Relaxed point defects in InP (F-43m)

Each is one defect in a periodic cell, named by the atoms that it adds and removes. Nearby atoms may have rearranged, and its site needn't be the most stable one. Unless it was free, the lattice is the bulk crystal's, which may come from another functional.

Sn in place of one P atom (In27P26Sn, charge +3), relaxed in HSE06:
54
Lattice="-8.8286 0 8.8286 0 8.8286 8.8286 -8.8286 8.8286 0" pbc="T T T"
In -5.898 5.882 0.028
In -8.794 5.883 2.929
In -2.958 5.889 2.962
In -0.267 3.218 3.182
In -5.648 8.747 3.192
P -4.411 4.392 4.414
P -7.355 7.349 4.43
P -10.3 10.222 4.423
In -2.939 2.968 5.887
In -11.769 5.898 5.884
In -5.864 5.887 5.873
In -0.017 5.885 5.901
In -8.788 8.82 5.94
In -2.941 8.769 5.885
In -5.872 11.756 5.955
P -7.42 4.423 7.319
P -4.415 7.329 7.37
P -10.3 7.354 7.356
P -13.233 10.223 7.352
P -7.347 10.293 7.385
P -10.287 13.216 7.367
In -5.65 3.217 8.552
In -0.252 8.755 8.557
In -8.818 5.932 8.834
In -2.92 5.886 8.807
In -5.884 8.82 8.833
In -8.807 11.766 8.846
In -3.016 11.766 8.816
In -11.718 8.822 8.866
P -10.33 4.42 10.235
P -13.233 7.356 10.299
P -7.355 7.36 10.299
Sn -16.167 10.127 10.314
P -10.271 10.294 10.306
P -4.436 10.296 10.296
P -7.35 13.239 10.303
P -10.287 16.194 10.315
P -13.223 13.227 10.354
In -2.996 8.826 11.74
In -5.897 5.923 11.758
In -8.823 8.821 11.769
In -11.701 11.755 11.782
In -5.892 11.771 11.761
P -10.286 7.329 13.237
P -7.358 10.296 13.217
P -10.293 13.284 13.228
P -13.242 16.174 13.238
P -13.153 10.353 13.331
P -16.128 13.229 13.264
In -8.837 11.767 14.634
In -5.912 8.824 14.654
P -10.389 10.368 16.092
P -13.252 13.284 16.189
P -16.167 16.187 16.186

Sn in place of one P atom (In27P26Sn, charge +2, atomic moments summing to 0.6 μB), relaxed in HSE06:
54
Lattice="-8.8286 0 8.8286 0 8.8286 8.8286 -8.8286 8.8286 0" pbc="T T T"
In -5.894 5.889 0.019
In -8.804 5.889 2.931
In -2.958 5.889 2.959
In -0.188 3.197 3.12
In -5.713 8.759 3.126
P -4.412 4.383 4.412
P -7.353 7.335 4.436
P -10.287 10.24 4.408
In -2.939 2.957 5.886
In -11.769 5.893 5.884
In -5.865 5.888 5.87
In -0.016 5.886 5.9
In -8.79 8.821 5.921
In -2.941 8.785 5.885
In -5.865 11.756 5.934
P -7.41 4.438 7.309
P -4.412 7.328 7.364
P -10.306 7.364 7.35
P -13.247 10.241 7.365
P -7.344 10.292 7.378
P -10.29 13.209 7.364
In -5.715 3.197 8.631
In -0.181 8.763 8.63
In -8.828 5.928 8.825
In -5.88 8.816 8.828
In -8.81 11.764 8.844
In -2.992 11.763 8.81
In -11.75 14.715 8.81
In -11.736 8.823 8.865
P -10.34 4.434 10.245
P -13.225 7.341 10.302
P -7.354 7.355 10.299
Sn -16.173 10.201 10.308
P -10.277 10.293 10.309
P -4.43 10.295 10.292
P -13.206 13.25 10.349
P -7.352 13.238 10.301
P -10.304 16.172 10.306
In -2.976 8.825 11.737
In -5.886 5.924 11.769
In -8.827 8.816 11.772
In -11.722 11.756 11.789
In -5.894 11.767 11.76
P -10.292 7.328 13.24
P -7.362 10.294 13.222
P -10.293 13.273 13.233
P -13.234 16.188 13.246
P -13.17 10.326 13.312
P -16.132 13.253 13.281
In -5.915 8.823 14.675
In -8.843 11.764 14.66
P -10.369 10.337 16.112
P -13.248 13.272 16.19
P -16.175 16.166 16.171

Sn in place of one P atom (In27P26Sn, charge +1), loosely relaxed in HSE06:
54
Lattice="-8.8286 0 8.8286 0 8.8286 8.8286 -8.8286 8.8286 0" pbc="T T T"
In -2.954 5.885 2.954
In -5.785 8.725 3.054
P -4.41 4.378 4.413
P -7.361 7.307 4.438
P -10.24 10.29 4.36
In -11.768 5.886 5.884
In -5.867 5.886 5.87
In -0.018 5.887 5.898
In -8.794 8.828 5.888
In -2.94 8.821 5.884
In -5.86 11.747 5.904
In -11.77 11.765 5.884
P -7.418 4.464 7.303
P -10.319 7.392 7.338
P -4.405 7.333 7.35
P -13.296 10.292 7.413
P -7.345 10.291 7.364
P -10.299 13.206 7.356
In -5.805 3.235 8.738
In -0.097 8.727 8.714
In -8.841 5.95 8.814
In -2.927 5.887 8.81
In -5.873 8.818 8.819
In -2.953 11.746 8.806
In -8.819 11.758 8.835
In -5.887 14.696 8.832
In -11.771 8.831 8.861
P -10.341 4.456 10.241
P -13.222 7.312 10.295
P -7.354 7.368 10.3
Sn -16.184 10.212 10.297
P -10.291 10.292 10.308
P -4.416 10.292 10.291
P -7.354 13.225 10.299
P -10.316 16.14 10.303
P -13.193 13.288 10.36
In -2.939 8.831 11.737
In -5.868 5.952 11.786
In -8.836 8.82 11.779
In -11.755 11.747 11.793
In -5.89 11.759 11.762
In -8.822 14.697 11.765
In -8.904 3.233 11.864
P -10.305 7.332 13.246
P -7.362 10.293 13.235
P -10.3 13.243 13.244
P -13.21 10.283 13.274
P -16.119 13.293 13.298
P -13.217 16.222 13.264
In -5.916 8.831 14.711
In -8.849 11.748 14.696
P -10.327 10.283 16.153
P -13.234 13.242 16.184
P -16.176 16.134 16.159

Sn in place of one P atom (In27P26Sn, atomic moments summing to 0.6 μB), relaxed in HSE06:
54
Lattice="-8.8286 0 8.8286 0 8.8286 8.8286 -8.8286 8.8286 0" pbc="T T T"
In -8.826 5.883 2.941
In -2.948 5.89 2.941
In -5.809 8.748 3.022
P -4.409 4.403 4.416
P -7.357 7.323 4.436
P -10.286 10.295 4.404
In -2.941 2.943 5.883
In -11.767 5.881 5.885
In -5.883 5.89 5.877
In -0.002 5.89 5.89
In -8.811 8.828 5.884
In -5.872 11.757 5.888
P -7.384 4.45 7.318
P -10.306 7.371 7.35
P -4.406 7.344 7.35
P -13.249 10.294 7.366
P -7.352 10.295 7.361
P -10.301 13.232 7.354
In -5.805 3.127 8.747
In -0.071 8.748 8.745
In -8.832 5.912 8.823
In -2.934 5.891 8.824
In -11.771 8.828 8.845
In -5.876 8.824 8.821
In -8.826 11.772 8.828
In -2.94 11.756 8.817
In -5.884 14.711 8.828
P -10.333 4.448 10.27
P -13.22 7.324 10.298
P -7.354 7.362 10.299
Sn -16.185 10.272 10.298
P -10.293 10.295 10.302
P -4.413 10.295 10.299
P -7.355 13.236 10.3
P -13.203 13.278 10.331
P -10.317 16.152 10.299
In -5.877 5.916 11.777
In -8.834 8.823 11.778
In -2.937 8.828 11.754
In -11.768 11.756 11.782
In -5.885 11.771 11.768
In -8.899 3.127 11.851
P -10.305 7.344 13.248
P -7.355 10.295 13.239
P -10.296 13.236 13.243
P -13.219 10.286 13.266
P -16.15 13.281 13.282
P -13.228 16.2 13.253
In -11.77 8.836 14.712
In -5.899 8.827 14.714
In -8.836 11.756 14.712
P -10.319 10.285 16.161
P -13.238 13.237 16.187
P -16.181 16.148 16.161

Sn in place of one P atom (In27P26Sn, charge -1), loosely relaxed in HSE06:
54
Lattice="-8.8286 0 8.8286 0 8.8286 8.8286 -8.8286 8.8286 0" pbc="T T T"
In -5.878 2.954 2.946
In -8.829 5.895 2.946
In -11.764 8.827 2.944
In -0.066 3.005 3.011
In -5.838 8.779 2.985
P -4.407 4.425 4.418
P -7.352 7.337 4.432
P -10.328 10.296 4.445
In -8.822 2.94 5.9
In -2.94 2.947 5.883
In -11.768 5.882 5.886
In -5.898 5.896 5.882
In -14.711 8.828 5.891
In -8.827 8.828 5.878
P -7.347 4.436 7.333
P -4.403 7.354 7.346
P -13.208 10.297 7.323
P -10.291 7.349 7.361
P -7.358 10.297 7.359
P -10.302 13.253 7.351
In -11.755 2.941 8.831
In -5.81 3.006 8.758
In -14.709 5.895 8.824
In -8.82 5.875 8.832
In -2.939 5.896 8.837
In -11.776 8.827 8.825
In -5.877 8.828 8.821
In -0.046 8.775 8.782
In -8.832 11.782 8.823
P -10.321 4.438 10.306
P -13.22 7.335 10.3
P -7.355 7.36 10.3
Sn -16.184 10.332 10.295
P -10.296 10.296 10.296
P -4.412 10.297 10.304
P -7.354 13.244 10.3
P -13.213 13.269 10.296
P -10.319 16.162 10.299
In -11.772 5.895 11.757
In -5.888 5.877 11.766
In -8.834 8.828 11.778
In -11.781 11.771 11.768
P -7.35 10.298 13.242
P -10.294 13.23 13.243
P -13.243 16.177 13.241
P -10.307 7.354 13.252
P -13.227 10.293 13.256
P -16.188 13.267 13.267
In -11.77 8.858 14.712
In -14.715 11.771 14.7
In -17.644 14.724 14.714
P -10.311 10.291 16.172
P -13.24 13.23 16.187
P -16.184 16.164 16.165
